Relaxed structures from a DFT study of these cases:
- tetrakis(dimethylamido)hafnium adsorbed on a full inhibitor layer of iodoethane (bound by EtI → C2H4* + I* + ½ H2; 2.7 per nm²) on bare W(110)
- the reaction Hf(NMe2)4 → Hf(NMe2)3* + NMe2* (Hf(NMe2)4 = tetrakis(dimethylamido)hafnium) at a full inhibitor layer of iodoethane (bound by EtI → C2H4* + I* + ½ H2; 2.7 per nm²) on bare W(110)
- the reaction Hf(NMe2)4 → C8H23HfN4* + H* (by C-H scission; Hf(NMe2)4 = tetrakis(dimethylamido)hafnium) at a full inhibitor layer of iodoethane (bound by EtI → C2H4* + I* + ½ H2; 2.7 per nm²) on bare W(110)
- the reaction [I]* + Hf(NMe2)4 → NMe2* + [I]Hf(NMe2)3 (Hf(NMe2)4 = tetrakis(dimethylamido)hafnium) at a full inhibitor layer of iodoethane (bound by EtI → C2H4* + I* + ½ H2; 2.7 per nm²) on bare W(110)
- tetrakis(dimethylamido)hafnium adsorbed on a full inhibitor layer of iodoethane (bound by EtI → C2H4* + I* + ½ H2; 2.7 per nm²), less one molecule per cell, on bare W(110)
- the reaction Hf(NMe2)4 → C8H23HfN4* + H* (by C-H scission; Hf(NMe2)4 = tetrakis(dimethylamido)hafnium) at a full inhibitor layer of iodoethane (bound by EtI → C2H4* + I* + ½ H2; 2.7 per nm²), less one molecule per cell, on bare W(110)
- the reaction Hf(NMe2)4 → Hf(NMe2)3* + NMe2* (Hf(NMe2)4 = tetrakis(dimethylamido)hafnium) at a full inhibitor layer of iodoethane (bound by EtI → C2H4* + I* + ½ H2; 2.7 per nm²), less one molecule per cell, on bare W(110)
- the reaction [I]* + Hf(NMe2)4 → NMe2* + [I]Hf(NMe2)3 (Hf(NMe2)4 = tetrakis(dimethylamido)hafnium) at a full inhibitor layer of iodoethane (bound by EtI → C2H4* + I* + ½ H2; 2.7 per nm²), less one molecule per cell, on bare W(110)

They can include metastable forms and reference structures, such as a clean host or a free molecule. Learned potentials proposed many of the starting structures, and made any amorphous part.

A slab (C16H40HfI4N4W84), relaxed in r2SCAN+rVV10 with the first 42 atoms held:
149
Lattice="12.9382 0 0 -5.9863 11.47 0 0 0 30" pbc="T T F"
W 3.862 0.273 6
W 11.586 0.819 6
W 6.373 1.365 6
W 1.159 1.912 6
W 8.883 2.458 6
W 3.669 3.004 6
W -1.545 3.55 6
W 6.179 4.096 6
W 0.965 4.643 6
W 8.69 5.189 6
W 3.476 5.735 6
W -1.738 6.281 6
W 5.986 6.827 6
W 0.772 7.374 6
W 8.497 7.92 6
W 3.283 8.466 6
W -1.931 9.012 6
W 5.793 9.558 6
W 0.579 10.104 6
W -4.635 10.651 6
W 3.09 11.197 6
W 0 0 8.235
W 7.724 0.546 8.235
W 2.51 1.092 8.235
W 10.235 1.639 8.235
W 5.021 2.185 8.235
W -0.193 2.731 8.235
W 7.531 3.277 8.235
W 2.317 3.823 8.235
W 10.042 4.37 8.235
W 4.828 4.916 8.235
W -0.386 5.462 8.235
W 7.338 6.008 8.235
W 2.124 6.554 8.235
W -3.09 7.101 8.235
W 4.635 7.647 8.235
W -0.579 8.193 8.235
W 7.145 8.739 8.235
W 1.931 9.285 8.235
W -3.283 9.832 8.235
W 4.441 10.378 8.235
W -0.772 10.924 8.235
W 5.988 6.809 10.449
W 3.857 0.272 10.463
W 11.587 0.813 10.489
W 6.389 1.384 10.478
W 1.17 1.925 10.479
W 8.888 2.465 10.469
W 3.666 3.01 10.482
W -1.546 3.559 10.467
W 6.186 4.103 10.476
W 0.953 4.63 10.498
W 8.684 5.174 10.481
W 3.47 5.716 10.479
W -1.745 6.278 10.47
W 0.769 7.376 10.463
W 8.493 7.923 10.47
W 3.288 8.478 10.478
W -1.931 9.008 10.457
W 5.791 9.554 10.465
W 0.567 10.114 10.452
W -4.629 10.647 10.463
W 3.084 11.198 10.472
W 5.015 2.173 12.548
W 7.715 0.554 12.632
W 10.238 1.582 12.623
W 9.994 4.365 12.644
W 7.275 6.019 12.636
W 2.069 6.561 12.604
W -3.081 7.079 12.627
W 4.626 7.626 12.599
W -0.581 8.198 12.606
W 7.173 8.72 12.643
W -3.29 9.829 12.642
W -0.75 10.885 12.629
W 6.93 11.443 12.611
W 2.519 1.075 12.658
W -0.21 2.708 12.734
W 4.803 4.936 12.702
W -0.394 5.42 12.692
W 1.939 9.249 12.693
W 7.563 3.293 12.798
W 2.355 3.82 12.785
W 4.439 10.376 12.777
C 3.515 8.695 14.443
H 4.446 2.057 14.531
C 0.511 3.914 14.481
N 3.87 4.176 14.504
C 2.144 8.083 14.5
C 10.427 0.247 14.597
H 2.141 6.951 14.598
H 4.304 7.873 14.59
C 5.683 10.919 14.585
H 12.576 0.095 14.694
H 10.673 1.326 14.696
C 9.042 3.69 14.676
H 7.168 2.475 14.814
H 1.578 3.912 14.798
H 0.094 4.881 14.836
C -0.23 2.713 14.935
H 9.348 4.711 14.957
H 9.754 2.968 15.08
I -1.525 7.266 15.072
C 4.317 2.957 15.18
C 7.649 3.42 15.181
H 6.977 4.282 15.174
H 3.481 6.12 15.242
I 7.28 7.334 15.199
I -3.427 11.125 15.188
I 0.626 11.251 15.164
H 1.484 8.398 15.308
H 3.727 9.392 15.256
H 5.785 10.086 15.279
H 3.651 11.465 15.298
H 0.369 1.977 15.468
H -1.155 2.948 15.456
C 3.695 5.13 15.613
H 5.235 3.117 15.748
H 3.543 2.59 15.87
H 4.62 5.196 16.197
H 2.888 4.809 16.287
H 10.286 4.678 16.922
H 11.414 1.108 17.26
Hf 7.957 2.854 17.403
H 9.628 6.23 17.431
H 3.76 10.838 17.366
N 9.37 1.423 17.694
H 11.005 2.761 17.738
C 9.846 5.209 17.771
H 2.086 11.228 17.758
C 10.776 1.71 17.922
C 9.108 0.025 17.976
H 4.324 3.381 18.005
H 4.665 0.958 18.086
H 5.715 4.465 18.097
N 8.644 4.551 18.249
N 6.186 2.411 18.258
H 6.251 0.328 18.543
C 5.294 3.534 18.493
H -2.327 5.271 18.558
C 5.57 1.168 18.674
H 11.066 1.483 18.958
H 3.324 11.255 19.03
H 7.742 6.287 19.059
C 8.079 5.286 19.365
H 5.108 3.686 19.566
H 5.28 1.206 19.733
H 7.234 4.756 19.802
H 8.829 5.422 20.157

A slab (C8H16I4W84), relaxed in r2SCAN+rVV10 with the first 42 atoms held:
112
Lattice="12.9382 0 0 -5.9863 11.47 0 0 0 22.5" pbc="T T F"
W 3.862 0.273 6
W 11.586 0.819 6
W 6.373 1.365 6
W 1.159 1.912 6
W 8.883 2.458 6
W 3.669 3.004 6
W -1.545 3.55 6
W 6.179 4.096 6
W 0.965 4.643 6
W 8.69 5.189 6
W 3.476 5.735 6
W -1.738 6.281 6
W 5.986 6.827 6
W 0.772 7.374 6
W 8.497 7.92 6
W 3.283 8.466 6
W -1.931 9.012 6
W 5.793 9.558 6
W 0.579 10.104 6
W -4.635 10.651 6
W 3.09 11.197 6
W 0 0 8.235
W 7.724 0.546 8.235
W 2.51 1.092 8.235
W 10.235 1.639 8.235
W 5.021 2.185 8.235
W -0.193 2.731 8.235
W 7.531 3.277 8.235
W 2.317 3.823 8.235
W 10.042 4.37 8.235
W 4.828 4.916 8.235
W -0.386 5.462 8.235
W 7.338 6.008 8.235
W 2.124 6.554 8.235
W -3.09 7.101 8.235
W 4.635 7.647 8.235
W -0.579 8.193 8.235
W 7.145 8.739 8.235
W 1.931 9.285 8.235
W -3.283 9.832 8.235
W 4.441 10.378 8.235
W -0.772 10.924 8.235
W 8.896 2.463 10.45
W 5.997 6.819 10.443
W 3.858 0.272 10.467
W 11.583 0.815 10.493
W 6.38 1.391 10.478
W 1.164 1.917 10.463
W 3.668 2.992 10.463
W -1.549 3.559 10.474
W 6.172 4.107 10.46
W 0.957 4.629 10.486
W 8.681 5.168 10.486
W 3.473 5.729 10.466
W -1.745 6.272 10.481
W 0.776 7.379 10.487
W 8.495 7.92 10.466
W 3.286 8.478 10.497
W -1.93 9.006 10.464
W 5.789 9.558 10.465
W 0.571 10.111 10.476
W -4.627 10.647 10.457
W 3.078 11.187 10.488
W 7.719 0.6 12.591
W 4.993 2.21 12.596
W 4.788 4.933 12.599
W 7.295 6.021 12.645
W 2.111 6.537 12.648
W -3.086 7.065 12.633
W 4.653 7.637 12.596
W -0.58 8.196 12.608
W 7.191 8.721 12.635
W -3.281 9.823 12.638
W -0.76 10.901 12.629
W 6.951 11.453 12.599
W 2.536 1.089 12.663
W 10.232 1.59 12.66
W -0.215 2.697 12.745
W 2.299 3.838 12.67
W 9.993 4.334 12.651
W -0.387 5.424 12.724
W 7.506 3.285 12.799
W 1.945 9.211 12.813
W 4.451 10.383 12.788
C 0.669 3.873 14.447
C 3.615 8.633 14.488
C 10.511 0.223 14.631
C 9.015 3.501 14.619
H 2.461 6.788 14.642
H 4.449 7.849 14.598
C 2.296 7.917 14.557
C 5.754 10.882 14.565
H 12.663 0.045 14.668
H 10.792 1.292 14.728
H 1.775 3.852 14.708
H 9.539 4.463 14.839
H 0.304 4.839 14.842
C -0.094 2.699 14.942
C 7.573 3.547 14.954
I -1.431 7.065 15.021
I 0.852 11.002 15.015
H 9.539 2.673 15.088
I 7.42 7.398 15.167
H 5.866 10.04 15.245
I -3.217 11.174 15.154
H 3.813 9.315 15.315
H 0.502 1.936 15.435
H 7.195 4.479 15.359
H 1.632 8.146 15.388
H 3.761 11.436 15.363
H 7.2 2.684 15.504
H -0.981 2.973 15.512

A slab (C8H16I4W84), relaxed in r2SCAN+rVV10 with the first 42 atoms held:
112
Lattice="12.9382 0 0 -5.9863 11.47 0 0 0 22.5" pbc="T T F"
W 3.862 0.273 6
W 11.586 0.819 6
W 6.373 1.365 6
W 1.159 1.912 6
W 8.883 2.458 6
W 3.669 3.004 6
W -1.545 3.55 6
W 6.179 4.096 6
W 0.965 4.643 6
W 8.69 5.189 6
W 3.476 5.735 6
W -1.738 6.281 6
W 5.986 6.827 6
W 0.772 7.374 6
W 8.497 7.92 6
W 3.283 8.466 6
W -1.931 9.012 6
W 5.793 9.558 6
W 0.579 10.104 6
W -4.635 10.651 6
W 3.09 11.197 6
W 0 0 8.235
W 7.724 0.546 8.235
W 2.51 1.092 8.235
W 10.235 1.639 8.235
W 5.021 2.185 8.235
W -0.193 2.731 8.235
W 7.531 3.277 8.235
W 2.317 3.823 8.235
W 10.042 4.37 8.235
W 4.828 4.916 8.235
W -0.386 5.462 8.235
W 7.338 6.008 8.235
W 2.124 6.554 8.235
W -3.09 7.101 8.235
W 4.635 7.647 8.235
W -0.579 8.193 8.235
W 7.145 8.739 8.235
W 1.931 9.285 8.235
W -3.283 9.832 8.235
W 4.441 10.378 8.235
W -0.772 10.924 8.235
W 5.988 6.826 10.444
W 3.871 0.279 10.491
W 11.592 0.815 10.482
W 6.381 1.384 10.489
W 1.167 1.915 10.462
W 8.882 2.459 10.461
W 3.656 2.997 10.485
W -1.54 3.556 10.45
W 6.169 4.093 10.49
W 0.95 4.634 10.474
W 8.681 5.184 10.482
W 3.484 5.745 10.477
W -1.744 6.287 10.462
W 0.771 7.378 10.46
W 8.488 7.924 10.477
W 3.286 8.481 10.481
W -1.927 9.006 10.474
W 5.793 9.532 10.475
W 0.568 10.107 10.464
W -4.616 10.657 10.469
W 3.092 11.185 10.45
W 12.925 0.006 12.62
W 7.736 0.541 12.592
W 10.244 1.624 12.609
W 10.031 4.379 12.613
W 4.826 4.955 12.609
W -0.376 5.456 12.646
W 2.109 6.561 12.591
W 7.139 8.713 12.604
W 1.959 9.271 12.644
W -0.765 10.879 12.637
W 2.499 1.077 12.681
W 5.012 2.174 12.711
W -0.227 2.722 12.729
W 2.315 3.81 12.665
W 7.351 6.022 12.661
W -3.093 7.075 12.664
W -0.571 8.212 12.66
W -3.299 9.842 12.666
W 4.477 10.434 12.739
W 7.58 3.331 12.771
W 4.623 7.659 12.79
C 2.83 7.827 14.342
C 0.277 4.051 14.506
C 10.37 0.192 14.6
C 8.802 3.873 14.595
C 7.548 4.638 14.614
C 5.68 10.958 14.581
H 12.514 0.203 14.702
H 10.48 1.295 14.733
H 9.717 4.529 14.69
H 7.715 5.753 14.719
H 2.211 6.932 14.676
H 2.235 8.747 14.665
H -0.281 4.993 14.754
C -0.399 2.816 14.94
H 1.287 4.181 14.898
C 4.2 7.8 14.931
I 6.26 0.646 14.981
I 3.998 3.763 15.012
I -1.745 7.524 15.15
I -3.529 11.212 15.199
H 8.898 3.035 15.285
H 6.779 4.335 15.32
H 5.831 10.116 15.252
H 3.598 11.306 15.263
H -1.372 2.956 15.401
H 0.237 2.134 15.503
H 4.427 6.897 15.495
H 4.473 8.691 15.489

A slab (C16H40HfI4N4W84), relaxed in r2SCAN+rVV10 with the first 42 atoms held:
149
Lattice="12.9382 0 0 -5.9863 11.47 0 0 0 30" pbc="T T F"
W 3.862 0.273 6
W 11.586 0.819 6
W 6.373 1.365 6
W 1.159 1.912 6
W 8.883 2.458 6
W 3.669 3.004 6
W -1.545 3.55 6
W 6.179 4.096 6
W 0.965 4.643 6
W 8.69 5.189 6
W 3.476 5.735 6
W -1.738 6.281 6
W 5.986 6.827 6
W 0.772 7.374 6
W 8.497 7.92 6
W 3.283 8.466 6
W -1.931 9.012 6
W 5.793 9.558 6
W 0.579 10.104 6
W -4.635 10.651 6
W 3.09 11.197 6
W 0 0 8.235
W 7.724 0.546 8.235
W 2.51 1.092 8.235
W 10.235 1.639 8.235
W 5.021 2.185 8.235
W -0.193 2.731 8.235
W 7.531 3.277 8.235
W 2.317 3.823 8.235
W 10.042 4.37 8.235
W 4.828 4.916 8.235
W -0.386 5.462 8.235
W 7.338 6.008 8.235
W 2.124 6.554 8.235
W -3.09 7.101 8.235
W 4.635 7.647 8.235
W -0.579 8.193 8.235
W 7.145 8.739 8.235
W 1.931 9.285 8.235
W -3.283 9.832 8.235
W 4.441 10.378 8.235
W -0.772 10.924 8.235
W 5.977 6.817 10.44
W 3.096 11.187 10.441
W 3.872 0.275 10.465
W 11.595 0.82 10.484
W 6.376 1.375 10.489
W 1.172 1.915 10.468
W 8.883 2.463 10.469
W 3.648 2.999 10.483
W -1.537 3.56 10.454
W 6.175 4.094 10.476
W 0.963 4.628 10.478
W 8.688 5.192 10.493
W 3.481 5.743 10.489
W -1.741 6.292 10.459
W 0.772 7.371 10.472
W 8.491 7.913 10.469
W 3.286 8.481 10.479
W -1.934 8.996 10.495
W 5.796 9.537 10.47
W 0.569 10.11 10.457
W -4.613 10.663 10.465
W 0.006 0.013 12.628
W 7.736 0.503 12.575
W 10.257 1.629 12.613
W 4.996 2.131 12.597
W 10.026 4.398 12.591
W 4.8 4.938 12.639
W 7.312 6.027 12.611
W 2.105 6.567 12.616
W -0.601 8.155 12.646
W 7.133 8.729 12.579
W 1.979 9.295 12.623
W -3.3 9.828 12.58
W 2.523 1.061 12.722
W -0.23 2.732 12.717
W 2.322 3.811 12.715
W -0.361 5.481 12.653
W 4.492 10.456 12.746
W -0.743 10.882 12.683
W 7.559 3.313 12.826
W 4.621 7.678 12.761
W -3.128 7.116 12.88
C 2.87 7.881 14.328
C 0.266 4.05 14.479
C 10.399 0.201 14.616
C 8.811 3.98 14.583
C 7.543 4.725 14.604
H 9.714 4.657 14.6
H 2.282 8.811 14.627
C 5.722 10.991 14.586
H 12.548 0.252 14.7
H -0.177 5.081 14.67
H 7.677 5.839 14.655
H 2.271 6.998 14.711
H 10.476 1.302 14.763
I 6.571 1.505 14.926
C -0.552 2.908 14.919
H 1.257 4.094 14.935
N -3.314 7.24 14.888
C 4.246 7.93 14.903
H 7.975 8.575 14.992
I 3.86 4.307 15.22
H -1.542 3.164 15.285
H 8.963 3.206 15.335
H 6.794 4.447 15.341
I -0.625 9.479 15.261
H 5.891 10.155 15.26
H 3.633 11.287 15.274
H -1.653 6.059 15.431
H 4.473 8.854 15.426
H 4.518 7.061 15.498
I 2.384 0.604 15.563
H -0.038 2.206 15.572
C 8.648 8.007 15.64
C -2.498 6.563 15.89
H 8.052 7.363 16.306
H -3.765 8.737 16.279
H 9.834 5.828 16.442
H -2.124 7.289 16.622
H 5.736 2.422 17.728
H -4.952 9.717 17.749
Hf -2.115 10.642 17.73
H 4.009 2.085 17.84
H 0.355 8.734 17.943
H -0.459 7.178 18.106
H -5.741 11.265 18.052
H 7.357 0.649 18.349
C 4.975 1.89 18.314
N 5.259 0.464 18.373
C -0.368 8.183 18.545
C -5.05 10.524 18.481
N -1.651 8.861 18.607
N -3.764 11.117 18.791
C 6.557 0.21 18.961
H -2.73 7.089 19.015
H 0.757 10.61 19.05
H 4.959 2.331 19.321
H 1.457 1.526 19.389
C -2.566 8.093 19.434
H 7.418 10.101 19.38
H -3.53 8.592 19.518
H 0.053 8.06 19.553
C 2.08 0.703 19.771
H 6.629 0.65 19.965
H 3.052 1.108 20.048
H -2.164 7.959 20.448
H 1.6 0.325 20.684

A slab (C10H22I3NW84), relaxed in r2SCAN+rVV10 with the first 42 atoms held:
120
Lattice="12.9382 0 0 -5.9863 11.47 0 0 0 30" pbc="T T F"
W 3.862 0.273 6
W 11.586 0.819 6
W 6.373 1.365 6
W 1.159 1.912 6
W 8.883 2.458 6
W 3.669 3.004 6
W -1.545 3.55 6
W 6.179 4.096 6
W 0.965 4.643 6
W 8.69 5.189 6
W 3.476 5.735 6
W -1.738 6.281 6
W 5.986 6.827 6
W 0.772 7.374 6
W 8.497 7.92 6
W 3.283 8.466 6
W -1.931 9.012 6
W 5.793 9.558 6
W 0.579 10.104 6
W -4.635 10.651 6
W 3.09 11.197 6
W 0 0 8.235
W 7.724 0.546 8.235
W 2.51 1.092 8.235
W 10.235 1.639 8.235
W 5.021 2.185 8.235
W -0.193 2.731 8.235
W 7.531 3.277 8.235
W 2.317 3.823 8.235
W 10.042 4.37 8.235
W 4.828 4.916 8.235
W -0.386 5.462 8.235
W 7.338 6.008 8.235
W 2.124 6.554 8.235
W -3.09 7.101 8.235
W 4.635 7.647 8.235
W -0.579 8.193 8.235
W 7.145 8.739 8.235
W 1.931 9.285 8.235
W -3.283 9.832 8.235
W 4.441 10.378 8.235
W -0.772 10.924 8.235
W 5.982 6.823 10.438
W 3.097 11.182 10.437
W 3.868 0.274 10.487
W 11.589 0.818 10.48
W 6.379 1.381 10.49
W 1.171 1.907 10.461
W 8.883 2.461 10.465
W 3.66 3.009 10.47
W -1.538 3.554 10.453
W 6.17 4.087 10.488
W 0.955 4.631 10.465
W 8.689 5.19 10.491
W 3.483 5.747 10.481
W -1.746 6.295 10.461
W 0.77 7.371 10.462
W 8.5 7.921 10.492
W 3.285 8.48 10.482
W -1.937 8.997 10.506
W 5.793 9.535 10.479
W 0.566 10.108 10.46
W -4.627 10.652 10.45
W 0.024 0.007 12.634
W 7.755 0.484 12.565
W 2.479 1.062 12.62
W 10.271 1.615 12.61
W 10.033 4.383 12.593
W 4.808 4.969 12.612
W -0.379 5.489 12.647
W 7.307 6.011 12.619
W 2.097 6.572 12.601
W 7.15 8.719 12.591
W 1.967 9.289 12.635
W 4.941 2.179 12.699
W -0.219 2.72 12.728
W 2.294 3.82 12.671
W -0.608 8.159 12.651
W -3.273 9.827 12.655
W 4.491 10.451 12.747
W -0.746 10.96 12.676
W 7.558 3.296 12.804
W 4.62 7.661 12.789
W -3.162 7.074 12.913
C 2.852 7.85 14.338
C 0.305 4.072 14.464
C 10.445 0.194 14.618
C 8.819 3.919 14.571
C 7.539 4.641 14.607
H 9.713 4.605 14.611
C 5.746 10.946 14.579
H 12.618 0.166 14.686
H 10.558 1.296 14.747
H -0.198 5.071 14.665
H 7.654 5.75 14.672
H 2.229 6.96 14.674
H 2.268 8.777 14.656
I 6.653 1.336 14.944
C -0.446 2.891 14.934
H 1.301 4.178 14.898
N -3.432 7.108 14.915
C 4.221 7.815 14.931
I 3.952 3.825 15.037
H 7.637 8.114 15.018
I -1.467 9.646 14.997
H 8.976 3.122 15.296
H 6.799 4.341 15.344
H 5.89 10.106 15.253
H 3.681 11.307 15.291
H -1.426 3.104 15.352
H -1.644 6.127 15.448
H 4.437 6.916 15.505
H 4.499 8.711 15.479
H 0.131 2.209 15.554
C 8.452 7.781 15.667
C -2.539 6.531 15.912
H -4.084 8.658 16.194
H 8.021 7.107 16.423
H 9.889 5.738 16.479
H -2.234 7.294 16.642

A slab (C14H36HfI3N4W84), relaxed in r2SCAN+rVV10 with the first 42 atoms held:
142
Lattice="12.9382 0 0 -5.9863 11.47 0 0 0 30" pbc="T T F"
W 3.862 0.273 6
W 11.586 0.819 6
W 6.373 1.365 6
W 1.159 1.912 6
W 8.883 2.458 6
W 3.669 3.004 6
W -1.545 3.55 6
W 6.179 4.096 6
W 0.965 4.643 6
W 8.69 5.189 6
W 3.476 5.735 6
W -1.738 6.281 6
W 5.986 6.827 6
W 0.772 7.374 6
W 8.497 7.92 6
W 3.283 8.466 6
W -1.931 9.012 6
W 5.793 9.558 6
W 0.579 10.104 6
W -4.635 10.651 6
W 3.09 11.197 6
W 0 0 8.235
W 7.724 0.546 8.235
W 2.51 1.092 8.235
W 10.235 1.639 8.235
W 5.021 2.185 8.235
W -0.193 2.731 8.235
W 7.531 3.277 8.235
W 2.317 3.823 8.235
W 10.042 4.37 8.235
W 4.828 4.916 8.235
W -0.386 5.462 8.235
W 7.338 6.008 8.235
W 2.124 6.554 8.235
W -3.09 7.101 8.235
W 4.635 7.647 8.235
W -0.579 8.193 8.235
W 7.145 8.739 8.235
W 1.931 9.285 8.235
W -3.283 9.832 8.235
W 4.441 10.378 8.235
W -0.772 10.924 8.235
W 3.849 0.277 10.468
W 11.58 0.801 10.477
W 6.384 1.377 10.483
W 1.156 1.914 10.475
W 8.886 2.458 10.467
W 3.669 3.005 10.472
W -1.54 3.544 10.47
W 6.176 4.087 10.465
W 0.963 4.653 10.466
W 8.695 5.178 10.484
W 3.473 5.742 10.482
W -1.734 6.269 10.467
W 5.987 6.829 10.457
W 0.766 7.38 10.464
W 8.496 7.914 10.472
W 3.287 8.48 10.479
W -1.932 9.01 10.476
W 5.788 9.535 10.484
W 0.578 10.107 10.467
W -4.624 10.65 10.471
W 3.083 11.195 10.467
W 0.009 0.04 12.628
W 7.704 0.582 12.625
W 10.248 1.596 12.632
W 5.008 2.222 12.637
W -0.213 2.729 12.622
W 4.791 4.938 12.611
W 7.369 5.987 12.606
W -0.587 8.168 12.605
W 7.156 8.665 12.618
W 1.915 9.304 12.617
W -0.795 10.889 12.632
W 2.472 1.052 12.68
W 2.314 3.843 12.653
W 10.036 4.375 12.677
W -0.388 5.463 12.65
W 2.127 6.544 12.655
W -3.092 7.077 12.653
W -3.238 9.874 12.671
W 4.474 10.393 12.738
W 7.54 3.295 12.752
W 4.619 7.615 12.755
C 10.438 0.197 14.584
C 8.733 3.862 14.6
C 7.466 4.607 14.587
C 4.668 6.316 14.6
C 3.41 7.075 14.589
C 5.72 10.929 14.561
H 12.618 0.136 14.662
H 10.588 1.314 14.677
H 9.638 4.538 14.729
H 4.506 5.209 14.705
H 7.618 5.715 14.698
H 2.502 6.401 14.692
I 3.325 2.39 14.989
I -4.068 8.544 15.001
I 0.863 10.628 14.98
H -0.057 5.876 15.138
H 5.848 10.094 15.246
H -0.748 2.538 15.271
H 8.828 3.025 15.287
H 6.672 4.297 15.264
H 5.459 6.62 15.284
H 3.295 7.908 15.278
H 3.684 11.36 15.291
H -0.368 7.525 15.712
H -1.636 6.292 15.845
C -0.558 6.463 15.952
H 0.427 3.533 16.132
C -0.316 2.746 16.276
H 0.207 1.828 16.59
H 10.02 1.816 16.849
H 1.963 5.815 16.821
N -1.307 3.156 17.236
H 7.899 5.94 17.231
N -0.088 6.095 17.258
H 1.518 7.464 17.284
C 1.304 6.402 17.48
C 10.719 2.11 17.645
H 8.402 4.281 17.575
H 11.254 1.202 17.963
C 8.361 5.29 17.992
H -3.697 7.816 18.141
Hf -1.402 4.909 18.261
N 9.681 5.75 18.351
H 10.108 2.443 18.496
H 1.58 6.183 18.513
H 7.683 5.274 18.858
C -3.276 7.105 18.868
H -2.259 7.449 19.098
H 0.838 3.34 19.319
H 9.071 7.186 19.792
N -0.633 4.616 20.118
C 0.515 3.745 20.284
H 1.37 4.281 20.723
H 0.289 2.893 20.942
H -1.952 5.805 21.234
C -1.08 5.164 21.379
H -0.295 5.765 21.862
H -1.363 4.371 22.087

A slab (C14H36HfI3N4W84), relaxed in r2SCAN+rVV10 with the first 42 atoms held:
142
Lattice="12.9382 0 0 -5.9863 11.47 0 0 0 30" pbc="T T F"
W 3.862 0.273 6
W 11.586 0.819 6
W 6.373 1.365 6
W 1.159 1.912 6
W 8.883 2.458 6
W 3.669 3.004 6
W -1.545 3.55 6
W 6.179 4.096 6
W 0.965 4.643 6
W 8.69 5.189 6
W 3.476 5.735 6
W -1.738 6.281 6
W 5.986 6.827 6
W 0.772 7.374 6
W 8.497 7.92 6
W 3.283 8.466 6
W -1.931 9.012 6
W 5.793 9.558 6
W 0.579 10.104 6
W -4.635 10.651 6
W 3.09 11.197 6
W 0 0 8.235
W 7.724 0.546 8.235
W 2.51 1.092 8.235
W 10.235 1.639 8.235
W 5.021 2.185 8.235
W -0.193 2.731 8.235
W 7.531 3.277 8.235
W 2.317 3.823 8.235
W 10.042 4.37 8.235
W 4.828 4.916 8.235
W -0.386 5.462 8.235
W 7.338 6.008 8.235
W 2.124 6.554 8.235
W -3.09 7.101 8.235
W 4.635 7.647 8.235
W -0.579 8.193 8.235
W 7.145 8.739 8.235
W 1.931 9.285 8.235
W -3.283 9.832 8.235
W 4.441 10.378 8.235
W -0.772 10.924 8.235
W 3.85 0.275 10.47
W 11.581 0.801 10.477
W 6.384 1.378 10.48
W 1.157 1.915 10.475
W 8.886 2.46 10.465
W 3.671 3.006 10.471
W -1.541 3.541 10.466
W 6.176 4.089 10.464
W 0.962 4.653 10.462
W 8.695 5.179 10.484
W 3.471 5.745 10.484
W -1.734 6.271 10.466
W 5.986 6.829 10.458
W 0.767 7.381 10.468
W 8.496 7.914 10.473
W 3.285 8.481 10.483
W -1.931 9.009 10.48
W 5.786 9.535 10.483
W 0.577 10.106 10.471
W -4.624 10.648 10.47
W 3.083 11.197 10.464
W 0.013 0.036 12.624
W 7.708 0.589 12.617
W 10.251 1.595 12.63
W 5.013 2.225 12.63
W -0.207 2.726 12.63
W 4.795 4.944 12.614
W -0.386 5.459 12.623
W 7.368 5.983 12.609
W -0.582 8.156 12.626
W 7.153 8.664 12.615
W 1.915 9.31 12.621
W -0.794 10.882 12.635
W 2.475 1.048 12.673
W 2.313 3.853 12.652
W 10.037 4.376 12.673
W 2.12 6.543 12.668
W -3.09 7.074 12.66
W -3.235 9.872 12.673
W 4.479 10.396 12.742
W 7.54 3.299 12.755
W 4.613 7.614 12.757
C 10.449 0.217 14.586
C 8.735 3.855 14.602
C 7.474 4.613 14.596
C 4.666 6.326 14.604
C 3.398 7.072 14.599
C 5.719 10.927 14.565
H 12.63 0.11 14.666
H 10.623 1.332 14.669
H 9.641 4.529 14.718
H 4.512 5.22 14.717
H 7.635 5.719 14.707
H 2.499 6.389 14.724
I 3.326 2.407 14.952
I -4.088 8.56 14.995
I 0.887 10.704 14.971
H -0.05 2.417 15.094
H 8.83 3.02 15.292
H 6.678 4.304 15.271
H 5.459 6.641 15.282
H 3.288 7.918 15.274
H 5.831 10.09 15.25
H 3.692 11.398 15.297
H -0.543 7.628 15.359
H -0.841 3.934 15.577
C -0.51 2.967 15.959
H -2.292 6.05 16.135
H 11.541 2.38 16.247
H 0.968 7.736 16.269
C -0.106 7.567 16.379
H 1.247 1.17 16.941
N 0.41 3.114 17.05
N -0.375 6.292 16.983
H -0.535 8.403 16.956
C -1.8 6.059 17.119
H 4.738 5.038 17.166
H 3.643 7.361 17.54
H -2 5.092 17.595
C 0.753 1.843 17.657
H -2.288 6.836 17.728
H 3.846 3.635 17.775
Hf 0.859 4.93 17.874
H -0.143 1.323 18.029
C 4.047 4.693 17.951
N 2.818 5.449 17.961
C 3.036 6.843 18.297
H 2.082 7.384 18.369
H 1.431 1.989 18.502
H 4.577 4.781 18.911
H -1.428 3.587 19.301
H 3.545 6.955 19.266
N 0.308 4.655 19.819
C -0.923 3.986 20.185
H -1.626 4.659 20.7
H 1.965 5.589 20.706
H -0.732 3.138 20.86
C 1.032 5.099 20.991
H 0.444 5.812 21.588
H 1.286 4.257 21.652
